Relaxed structures from a DFT study of In on Si's site at the perfect 60° dislocation in Si (Fd-3m)

They can include metastable forms and reference structures, such as a clean host or a free molecule. Learned potentials proposed many of the starting structures, and made any amorphous part.

The defect in the dipole's cell (InSi575, charge +1), relaxed in r2SCAN:
576
Lattice="18.2425 -18.9558 -1.0481 21.6862 18.9558 0.6063 0 0 15.3992" pbc="T T T"
Si 23.813 -0.401 -0.179
Si 25.94 0.477 -0.177
Si 17.621 -2.759 -0.067
Si 19.824 -16.199 0.01
Si 22.108 -15.4 0.022
Si 20.048 -6.721 0.047
Si 22.259 -5.924 0.046
Si 15.47 -3.596 0.001
Si 22.078 -3.557 -0.025
Si 24.28 -2.744 -0.007
Si 15.475 -15.435 0.061
Si 15.634 -13.083 0.134
Si 22.275 -13.031 0.071
Si 17.84 -12.252 0.087
Si 24.548 -12.267 0.111
Si 17.889 -9.891 0.105
Si 24.595 -9.873 0.107
Si 20.1 -9.086 0.08
Si 13.498 -6.834 0.142
Si 26.843 -6.646 0.118
Si 15.64 -5.949 0.081
Si 11.298 -3.175 0.137
Si 13.538 -9.152 0.172
Si 26.851 -9.073 0.166
Si 29.097 -5.756 0.176
Si 29.071 -3.295 0.156
Si 11.339 -9.884 0.343
Si 31.54 -2.637 0.342
Si 10.893 -0.927 0.327
Si 32.232 -0.329 0.445
Si 9.13 -6.141 0.479
Si 38.807 -0.422 0.516
Si 34.505 0.394 0.516
Si 6.915 -6.784 0.606
Si 9.146 -3.856 0.591
Si 34.942 2.729 0.726
Si 4.999 -2.742 0.757
Si 30.79 3.838 0.888
Si 33.021 6.767 0.877
Si 5.439 -0.407 0.969
Si 7.712 0.315 1.038
Si 1.152 0.413 0.975
Si 30.806 6.121 1.003
Si 29.047 0.902 1.146
Si 8.401 2.623 1.133
Si 28.597 9.867 1.14
Si 28.637 3.15 1.339
Si 10.841 3.291 1.342
Si 10.84 5.743 1.297
Si 26.436 6.816 1.338
Si 13.092 9.041 1.324
Si 26.397 9.135 1.31
Si 24.305 13.07 1.35
Si 17.672 5.914 1.435
Si 24.287 5.948 1.405
Si 13.097 6.623 1.367
Si 19.885 6.711 1.434
Si 19.834 9.076 1.403
Si 15.343 9.861 1.377
Si 22.045 9.883 1.377
Si 22.098 12.243 1.397
Si 15.39 12.258 1.37
Si 17.668 13.02 1.416
Si 24.468 15.422 1.423
Si 15.619 2.726 1.496
Si 22.303 2.748 1.549
Si 17.828 3.548 1.517
Si 24.45 3.6 1.49
Si 17.865 15.388 1.477
Si 20.14 16.188 1.484
Si 13.971 -0.453 1.67
Si 20.529 -0.409 1.727
Si 16.111 0.39 1.66
Si 22.709 0.405 1.735
Si 27.178 -0.297 1.752
Si 18.754 -15.399 1.944
Si 18.739 -3.567 1.879
Si 25.538 -3.496 1.939
Si 14.37 -2.803 1.918
Si 20.921 -2.759 1.873
Si 16.517 -16.238 1.968
Si 18.929 -13.038 2.002
Si 21.167 -12.236 1.996
Si 21.22 -9.868 2.005
Si 16.793 -9.099 2.034
Si 23.458 -9.078 2.021
Si 16.735 -6.744 2.008
Si 23.42 -6.697 1.983
Si 18.921 -5.928 1.963
Si 25.656 -5.882 2.02
Si 12.358 -3.907 2.043
Si 27.788 -2.613 2.015
Si 14.572 -12.264 2.065
Si 14.609 -9.927 2.094
Si 27.974 -9.918 2.11
Si 30.225 -6.616 2.13
Si 12.435 -6.189 2.118
Si 32.518 -5.88 2.243
Si 10.235 -9.164 2.304
Si 32.638 -3.492 2.28
Si 34.992 -2.764 2.347
Si 31.168 0.703 2.266
Si 10.229 -6.865 2.366
Si 35.502 -0.431 2.44
Si 8.133 -2.947 2.548
Si 37.771 0.379 2.455
Si 5.868 -5.962 2.552
Si 5.948 -3.636 2.652
Si 33.948 3.611 2.666
Si 10.848 -0.894 2.772
Si 31.744 2.929 2.758
Si 34.052 5.94 2.775
Si 2.198 -0.394 2.901
Si 4.483 0.409 2.937
Si 8.571 -0.664 2.958
Si 4.956 2.747 2.996
Si 29.713 6.826 2.976
Si 29.696 9.128 3.038
Si 7.301 3.47 3.06
Si 7.421 5.861 3.093
Si 27.547 6.043 3.246
Si 9.71 6.603 3.198
Si 11.964 9.903 3.22
Si 25.309 9.935 3.227
Si 12.148 2.626 3.322
Si 14.286 5.871 3.311
Si 16.519 6.692 3.348
Si 23.182 6.74 3.323
Si 16.481 9.073 3.312
Si 23.132 9.092 3.298
Si 18.72 9.859 3.329
Si 18.775 12.229 3.339
Si 25.348 12.262 3.262
Si 21.016 13.03 3.333
Si 25.555 2.796 3.422
Si 14.397 3.491 3.388
Si 27.648 3.719 3.37
Si 21.001 5.918 3.366
Si 21.208 15.391 3.399
Si 23.448 16.222 3.377
Si 12.69 0.309 3.501
Si 18.985 2.75 3.464
Si 21.171 3.558 3.451
Si 17.213 -0.422 3.626
Si 19.376 0.403 3.621
Si 23.922 -0.39 3.679
Si 26.093 0.487 3.681
Si 15.473 -3.602 3.846
Si 22.101 -3.551 3.811
Si 17.619 -2.766 3.789
Si 24.321 -2.74 3.834
Si 19.821 -16.195 3.86
Si 15.459 -15.435 3.898
Si 22.103 -15.392 3.87
Si 22.272 -13.026 3.92
Si 17.838 -12.253 3.934
Si 20.101 -9.085 3.928
Si 20.049 -6.718 3.893
Si 15.638 -5.956 3.937
Si 22.263 -5.92 3.894
Si 11.22 -2.994 3.851
Si 15.628 -13.08 3.972
Si 24.546 -12.263 3.958
Si 17.888 -9.891 3.953
Si 24.594 -9.87 3.956
Si 26.85 -9.072 4.016
Si 13.51 -6.874 4.047
Si 26.839 -6.647 3.969
Si 29.092 -5.763 4.032
Si 29.075 -3.312 3.977
Si 13.541 -9.185 4.051
Si 11.335 -9.909 4.198
Si 31.505 -2.646 4.192
Si 32.058 -0.309 4.21
Si 9.139 -6.095 4.317
Si 34.402 0.403 4.328
Si 6.925 -6.757 4.448
Si 9.139 -3.798 4.416
Si 38.81 -0.428 4.368
Si 5.03 -2.743 4.623
Si 34.917 2.729 4.56
Si 33.01 6.739 4.735
Si 1.136 0.419 4.817
Si 30.797 3.779 4.764
Si 5.544 -0.418 4.859
Si 30.796 6.076 4.865
Si 7.885 0.295 4.975
Si 8.435 2.631 4.994
Si 28.6 9.891 4.984
Si 26.424 6.856 5.134
Si 26.394 9.167 5.131
Si 10.858 3.302 5.2
Si 10.847 5.751 5.151
Si 24.289 5.952 5.24
Si 13.098 6.638 5.212
Si 13.086 9.065 5.167
Si 15.343 9.863 5.227
Si 22.047 9.881 5.231
Si 15.389 12.257 5.226
Si 24.313 13.065 5.211
Si 15.61 2.72 5.343
Si 28.714 2.973 5.329
Si 24.442 3.601 5.324
Si 17.67 5.91 5.287
Si 19.884 6.706 5.288
Si 19.836 9.073 5.255
Si 22.101 12.242 5.251
Si 17.665 13.017 5.264
Si 17.839 15.384 5.315
Si 24.491 15.42 5.285
Si 20.123 16.186 5.325
Si 22.296 2.752 5.387
Si 17.825 3.541 5.369
Si 13.839 -0.5 5.495
Si 16.008 0.374 5.496
Si 22.706 0.408 5.545
Si 20.54 -0.411 5.551
Si 18.745 -3.571 5.724
Si 20.926 -2.76 5.707
Si 27.238 -0.322 5.676
Si 16.502 -16.234 5.811
Si 18.746 -15.403 5.792
Si 21.164 -12.24 5.847
Si 23.416 -6.701 5.834
Si 18.929 -5.93 5.814
Si 12.285 -3.739 5.808
Si 25.534 -3.505 5.793
Si 14.371 -2.808 5.758
Si 27.79 -2.645 5.841
Si 18.924 -13.041 5.852
Si 14.589 -12.277 5.921
Si 21.217 -9.87 5.855
Si 16.799 -9.097 5.884
Si 23.456 -9.082 5.873
Si 16.744 -6.741 5.858
Si 12.386 -6.063 5.934
Si 25.652 -5.889 5.876
Si 14.627 -9.951 5.954
Si 27.975 -9.913 5.962
Si 30.224 -6.609 5.993
Si 10.239 -9.146 6.144
Si 32.516 -5.869 6.094
Si 32.635 -3.477 6.134
Si 10.221 -6.844 6.206
Si 34.989 -2.759 6.192
Si 31.366 0.647 6.228
Si 35.462 -0.421 6.252
Si 37.749 0.383 6.286
Si 5.885 -5.957 6.408
Si 8.193 -2.948 6.423
Si 29.086 0.874 6.412
Si 5.991 -3.628 6.518
Si 33.992 3.62 6.529
Si 31.806 2.929 6.633
Si 34.069 5.945 6.631
Si 2.179 -0.39 6.728
Si 4.445 0.421 6.745
Si 4.955 2.752 6.836
Si 29.705 6.848 6.815
Si 8.772 -0.722 6.915
Si 7.301 3.485 6.899
Si 7.42 5.871 6.938
Si 29.699 9.146 6.878
Si 9.709 6.609 7.046
Si 27.574 3.888 7.135
Si 27.5 6.169 7.063
Si 23.141 9.086 7.149
Si 11.964 9.908 7.073
Si 25.326 9.911 7.088
Si 25.366 12.248 7.118
Si 12.15 2.595 7.18
Si 25.544 2.811 7.248
Si 14.394 3.48 7.235
Si 14.284 5.862 7.154
Si 21.011 5.915 7.217
Si 16.515 6.688 7.197
Si 23.197 6.732 7.174
Si 16.478 9.069 7.16
Si 18.717 9.857 7.176
Si 18.772 12.225 7.187
Si 21.011 13.028 7.18
Si 21.202 15.389 7.234
Si 23.435 16.226 7.211
Si 18.993 2.748 7.314
Si 21.181 3.554 7.304
Si 17.216 -0.418 7.443
Si 12.752 0.283 7.423
Si 23.808 -0.401 7.509
Si 19.394 0.399 7.452
Si 25.936 0.474 7.482
Si 22.079 -3.558 7.65
Si 17.622 -2.76 7.633
Si 19.825 -16.199 7.707
Si 22.108 -15.4 7.72
Si 20.048 -6.722 7.747
Si 22.259 -5.925 7.747
Si 15.47 -3.596 7.701
Si 24.281 -2.744 7.67
Si 15.474 -15.435 7.761
Si 15.633 -13.084 7.833
Si 22.274 -13.031 7.77
Si 17.839 -12.252 7.786
Si 24.548 -12.267 7.811
Si 17.888 -9.891 7.804
Si 24.595 -9.873 7.808
Si 20.099 -9.086 7.779
Si 13.498 -6.833 7.842
Si 26.842 -6.647 7.824
Si 15.641 -5.949 7.781
Si 29.062 -3.293 7.818
Si 11.298 -3.175 7.839
Si 13.539 -9.151 7.871
Si 26.851 -9.073 7.869
Si 29.093 -5.755 7.899
Si 11.339 -9.884 8.042
Si 10.893 -0.927 8.028
Si 31.532 -2.639 8.066
Si 9.129 -6.141 8.179
Si 38.807 -0.422 8.208
Si 32.225 -0.33 8.151
Si 34.501 0.393 8.22
Si 6.915 -6.785 8.306
Si 9.146 -3.856 8.292
Si 34.941 2.728 8.427
Si 5 -2.743 8.457
Si 30.79 3.84 8.589
Si 33.022 6.768 8.577
Si 5.44 -0.407 8.668
Si 7.712 0.314 8.736
Si 1.153 0.413 8.669
Si 30.806 6.123 8.703
Si 8.401 2.623 8.832
Si 28.597 9.866 8.84
Si 29.036 0.902 8.86
Si 28.639 3.151 9.041
Si 10.841 3.291 9.04
Si 10.84 5.743 8.995
Si 26.437 6.816 9.039
Si 13.093 9.039 9.005
Si 26.397 9.134 9.011
Si 24.305 13.069 9.049
Si 17.673 5.913 9.134
Si 24.291 5.937 9.101
Si 13.098 6.621 9.053
Si 19.886 6.71 9.134
Si 19.834 9.075 9.102
Si 15.343 9.862 9.074
Si 22.046 9.88 9.077
Si 22.098 12.241 9.096
Si 15.389 12.259 9.078
Si 17.667 13.02 9.111
Si 24.468 15.421 9.121
Si 15.621 2.725 9.195
Si 22.306 2.747 9.246
Si 17.83 3.547 9.216
Si 24.46 3.585 9.182
Si 17.865 15.388 9.15
Si 20.141 16.188 9.166
Si 13.973 -0.453 9.37
Si 20.533 -0.411 9.423
Si 27.131 -0.264 9.412
Si 16.114 0.389 9.36
Si 22.712 0.404 9.431
Si 18.756 -15.399 9.641
Si 18.749 -3.566 9.575
Si 25.508 -3.491 9.609
Si 14.372 -2.803 9.619
Si 20.935 -2.76 9.565
Si 27.688 -2.546 9.591
Si 16.522 -16.237 9.665
Si 18.93 -13.038 9.701
Si 21.167 -12.237 9.695
Si 21.22 -9.868 9.704
Si 16.795 -9.098 9.734
Si 23.457 -9.079 9.722
Si 16.737 -6.743 9.708
Si 23.425 -6.696 9.684
Si 18.923 -5.927 9.663
Si 25.66 -5.88 9.727
Si 12.36 -3.907 9.744
Si 14.573 -12.264 9.765
Si 14.61 -9.926 9.793
Si 27.975 -9.925 9.811
Si 30.233 -6.663 9.835
Si 12.435 -6.189 9.818
Si 32.517 -5.877 9.95
Si 10.236 -9.164 10.004
Si 32.695 -3.485 9.982
Si 35.026 -2.768 10.027
Si 31.168 0.696 9.979
Si 10.23 -6.865 10.066
Si 35.518 -0.43 10.135
Si 37.78 0.379 10.149
Si 8.131 -2.947 10.249
Si 5.867 -5.962 10.252
Si 5.946 -3.636 10.353
Si 33.948 3.611 10.367
Si 10.848 -0.894 10.473
Si 31.743 2.926 10.457
Si 34.052 5.94 10.475
Si 2.196 -0.395 10.598
Si 4.481 0.408 10.635
Si 8.571 -0.664 10.658
Si 4.954 2.745 10.694
Si 29.713 6.825 10.676
Si 29.696 9.127 10.738
Si 7.3 3.467 10.758
Si 7.419 5.857 10.792
Si 27.547 6.042 10.947
Si 9.708 6.599 10.896
Si 11.976 9.878 10.902
Si 25.308 9.935 10.928
Si 12.148 2.626 11.021
Si 14.285 5.874 11.005
Si 16.519 6.692 11.046
Si 23.187 6.732 11.022
Si 16.48 9.072 11.01
Si 23.133 9.086 10.997
Si 18.719 9.86 11.026
Si 18.775 12.23 11.036
Si 25.347 12.262 10.962
Si 21.015 13.031 11.03
Si 25.555 2.79 11.127
Si 14.396 3.493 11.084
Si 27.647 3.717 11.072
Si 21.002 5.917 11.066
Si 21.202 15.392 11.09
Si 23.443 16.222 11.072
Si 12.691 0.309 11.2
Si 18.989 2.748 11.164
Si 21.175 3.557 11.151
Si 17.217 -0.421 11.327
Si 19.383 0.4 11.321
Si 23.916 -0.391 11.38
Si 26.086 0.483 11.385
Si 15.481 -3.6 11.545
Si 22.107 -3.549 11.512
Si 17.629 -2.765 11.489
Si 24.324 -2.739 11.534
Si 19.82 -16.198 11.559
Si 15.476 -15.422 11.597
Si 22.1 -15.398 11.569
Si 22.267 -13.034 11.619
Si 17.844 -12.248 11.633
Si 20.103 -9.082 11.627
Si 20.053 -6.716 11.593
Si 15.64 -5.956 11.636
Si 22.267 -5.919 11.594
Si 11.22 -2.994 11.551
Si 15.635 -13.071 11.672
Si 24.537 -12.276 11.658
Si 17.892 -9.887 11.653
Si 24.584 -9.89 11.655
Si 26.832 -9.096 11.716
Si 13.511 -6.874 11.746
Si 26.843 -6.686 11.671
Si 29.099 -5.882 11.736
In 29.131 -3.253 11.654
Si 13.542 -9.184 11.75
Si 11.336 -9.909 11.898
Si 31.676 -2.59 11.909
Si 32.141 -0.277 11.914
Si 9.138 -6.095 12.017
Si 34.448 0.436 12.029
Si 6.924 -6.757 12.147
Si 9.138 -3.798 12.116
Si 38.812 -0.429 12.067
Si 5.023 -2.744 12.323
Si 34.941 2.749 12.26
Si 33.011 6.74 12.434
Si 1.137 0.417 12.516
Si 30.796 3.778 12.464
Si 5.54 -0.419 12.558
Si 30.797 6.075 12.565
Si 7.882 0.294 12.674
Si 8.434 2.63 12.693
Si 28.599 9.891 12.684
Si 10.847 5.75 12.85
Si 26.424 6.856 12.834
Si 26.393 9.167 12.831
Si 10.857 3.301 12.899
Si 24.29 5.947 12.944
Si 13.099 6.635 12.911
Si 13.088 9.057 12.866
Si 15.343 9.86 12.927
Si 22.046 9.881 12.929
Si 22.099 12.243 12.949
Si 15.394 12.253 12.925
Si 24.311 13.066 12.91
Si 15.609 2.725 13.043
Si 28.715 2.968 13.028
Si 24.446 3.594 13.033
Si 17.669 5.91 12.986
Si 19.883 6.707 12.987
Si 19.834 9.074 12.954
Si 17.668 13.017 12.964
Si 17.849 15.383 13.014
Si 24.483 15.421 12.985
Si 20.128 16.185 13.023
Si 22.297 2.752 13.09
Si 17.826 3.541 13.067
Si 13.841 -0.499 13.194
Si 16.009 0.377 13.196
Si 20.545 -0.411 13.257
Si 22.711 0.409 13.25
Si 18.753 -3.568 13.428
Si 20.937 -2.76 13.415
Si 27.206 -0.307 13.414
Si 16.508 -16.233 13.512
Si 18.749 -15.403 13.493
Si 21.165 -12.241 13.547
Si 23.421 -6.701 13.534
Si 18.931 -5.928 13.514
Si 12.287 -3.739 13.506
Si 25.509 -3.502 13.521
Si 14.374 -2.808 13.456
Si 18.925 -13.041 13.552
Si 14.591 -12.276 13.62
Si 21.217 -9.871 13.555
Si 16.801 -9.095 13.584
Si 23.455 -9.084 13.571
Si 16.746 -6.74 13.558
Si 12.387 -6.063 13.633
Si 25.657 -5.889 13.568
Si 14.628 -9.95 13.654
Si 27.976 -9.921 13.661
Si 30.233 -6.655 13.688
Si 27.7 -2.596 13.664
Si 10.239 -9.146 13.843
Si 32.518 -5.87 13.789
Si 32.703 -3.474 13.84
Si 10.221 -6.844 13.905
Si 35.026 -2.761 13.911
Si 31.376 0.646 13.919
Si 35.48 -0.418 13.955
Si 37.76 0.384 13.989
Si 5.884 -5.957 14.107
Si 8.191 -2.947 14.122
Si 29.09 0.862 14.098
Si 5.989 -3.627 14.217
Si 33.994 3.622 14.228
Si 31.807 2.928 14.332
Si 34.07 5.946 14.331
Si 2.176 -0.391 14.43
Si 4.442 0.419 14.446
Si 4.953 2.75 14.536
Si 29.705 6.846 14.515
Si 8.77 -0.722 14.615
Si 7.299 3.482 14.6
Si 7.418 5.867 14.638
Si 29.7 9.145 14.578
Si 9.708 6.605 14.747
Si 27.571 3.885 14.833
Si 27.5 6.167 14.762
Si 23.139 9.088 14.848
Si 11.975 9.884 14.789
Si 25.325 9.911 14.787
Si 25.365 12.249 14.818
Si 12.15 2.596 14.88
Si 14.392 3.484 14.937
Si 14.281 5.868 14.859
Si 21.009 5.917 14.917
Si 16.514 6.688 14.897
Si 23.195 6.734 14.873
Si 16.477 9.068 14.86
Si 18.716 9.858 14.877
Si 18.772 12.227 14.888
Si 21.011 13.029 14.881
Si 21.194 15.39 14.941
Si 23.429 16.226 14.916
Si 18.992 2.749 15.014
Si 25.54 2.814 14.973
Si 21.179 3.555 15.004
Si 17.215 -0.417 15.143
Si 12.752 0.284 15.122
Si 19.393 0.4 15.153
